Relaxed structures: Cmcm NbB(010) on P63mc AlN(10-10)

3 cells of NbB(010) on 2 of AlN(10-10), with [001] along [1-210]; the film is strained by +0.7% and −2.0% in the plane and +0.4% along its normal. The learned potential PET-MAD placed the film on the substrate, for up to three pairs of terminations. DFT then relaxed up to 6 Å on each side of the interface, with the rest of the substrate held and the rest of the film rigid, and the same atoms of each slab alone.

The interface (28 Al, 18 B, 28 N and 18 Nb atoms), relaxed in r2SCAN+rVV10:
92
Lattice="3.1016 0 0 0 9.9436 0 0 0 43.2" pbc="T T F"
N 3.1 3.088 6.547
N 3.1 8.06 6.547
Al 3.099 4.838 6.743
Al 3.099 9.81 6.743
Al 1.55 2.504 7.313
Al 1.55 7.476 7.313
N 1.548 0.605 7.376
N 1.548 5.576 7.376
N 1.55 3.065 9.186
Al 1.55 4.949 9.222
N 1.55 8.037 9.186
Al 1.55 9.921 9.222
N 3.1 0.586 10.072
Al 3.1 2.49 10.068
N 3.1 5.558 10.072
Al 3.1 7.461 10.068
N 0 3.066 11.867
Al 0 4.963 11.867
N 0 8.038 11.867
Al 0 9.935 11.867
N 1.551 0.58 12.762
Al 1.551 2.478 12.762
N 1.551 5.552 12.762
Al 1.551 7.449 12.762
N 1.551 3.066 14.553
Al 1.551 4.963 14.553
N 1.551 8.038 14.553
Al 1.551 9.935 14.553
N 0 0.58 15.448
Al 0 2.478 15.448
N 0 5.552 15.448
Al 0 7.449 15.448
N 0 3.066 17.239
Al 0 4.963 17.239
N 0 8.038 17.239
Al 0 9.935 17.239
N 1.551 0.58 18.134
Al 1.551 2.478 18.134
N 1.551 5.552 18.134
Al 1.551 7.449 18.134
N 1.551 3.061 19.9
Al 1.551 4.969 19.906
N 1.551 8.039 19.949
Al 1.551 9.923 19.952
Al 0 2.427 20.768
N 0 5.596 20.783
N 0 0.537 20.876
Al 0 7.493 20.872
N 0 3.084 22.471
Al 0 4.908 22.488
N 0 8.025 22.737
Al 0 0.038 22.75
Al 1.551 2.704 23.461
N 1.551 5.31 23.494
N 1.551 0.817 23.601
Al 1.551 7.212 23.612
Nb 0 4.908 25.346
Nb 0 1.266 25.428
Nb 0 8.107 25.617
B 1.551 3.088 26.114
B 1.551 6.42 26.343
B 1.551 9.712 26.404
B 0 3.095 27.043
B 3.101 6.399 27.266
B 3.101 9.737 27.335
Nb 1.55 1.472 28.033
Nb 1.55 4.722 28.002
Nb 1.55 8.05 28.081
Nb 0 3.098 29.886
Nb 0 6.39 29.893
Nb 0 9.738 29.901
B 1.551 1.437 30.645
B 1.551 4.751 30.645
B 1.551 8.066 30.645
B 0 1.437 31.662
B 0 4.751 31.662
B 0 8.066 31.662
Nb 1.55 3.095 32.425
Nb 1.55 6.409 32.425
Nb 1.55 9.724 32.425
Nb 0 1.434 34.246
Nb 0 4.749 34.246
Nb 0 8.063 34.246
B 1.548 3.092 35.018
B 1.548 6.407 35.018
B 1.548 9.721 35.018
B 3.099 3.09 35.987
B 3.099 6.404 35.987
B 3.099 9.719 35.987
Nb 1.547 1.436 36.741
Nb 1.547 4.75 36.741
Nb 1.547 8.065 36.741

The strained slab of Cmcm NbB(010) alone (18 B and 18 Nb atoms), relaxed in r2SCAN+rVV10:
36
Lattice="3.1016 0 0 0 9.9436 0 0 0 25.6" pbc="T T F"
Nb 0 1.361 7.159
Nb 0 4.675 7.159
Nb 0 7.99 7.159
B 1.551 3.018 7.937
B 1.551 6.332 7.937
B 1.551 9.647 7.937
B 0 3.018 8.868
B 0 6.332 8.868
B 0 9.647 8.868
Nb 1.551 1.361 9.671
Nb 1.551 4.675 9.671
Nb 1.551 7.99 9.671
Nb 0.001 3.018 11.55
Nb 0.001 6.332 11.55
Nb 0.001 9.647 11.55
B 1.551 1.361 12.292
B 1.551 4.675 12.292
B 1.551 7.99 12.292
B 0.001 1.361 13.309
B 0.001 4.675 13.309
B 0.001 7.989 13.309
Nb 1.551 3.019 14.072
Nb 1.551 6.333 14.072
Nb 1.551 9.648 14.072
Nb 0.001 1.358 15.893
Nb 0.001 4.673 15.893
Nb 0.001 7.987 15.893
B 1.549 3.016 16.666
B 1.549 6.331 16.666
B 1.549 9.645 16.666
B 3.1 3.014 17.635
B 3.1 6.328 17.635
B 3.1 9.643 17.635
Nb 1.548 1.36 18.389
Nb 1.548 4.674 18.389
Nb 1.548 7.989 18.389
